Relaxed crystal structures

CdGa2O4 (Fd-3m), relaxed in r2SCAN:
{"group": "Fd-3m", "origin": 2, "cell": {"a": 8.613}, "sites": [["Cd", "8a", 0.125, 0.125, 0.125], ["Ga", "16d", 0.5, 0.5, 0.5], ["O", "32e", 0.2681, 0.2681, 0.2681]]}

Lu2CdO4 (Fd-3m), relaxed in r2SCAN:
{"group": "Fd-3m", "origin": 2, "cell": {"a": 9.356}, "sites": [["Lu", "16c", 0, 0, 0], ["Cd", "8b", 0.375, 0.375, 0.375], ["O", "32e", 0.2371, 0.2371, 0.2371]]}
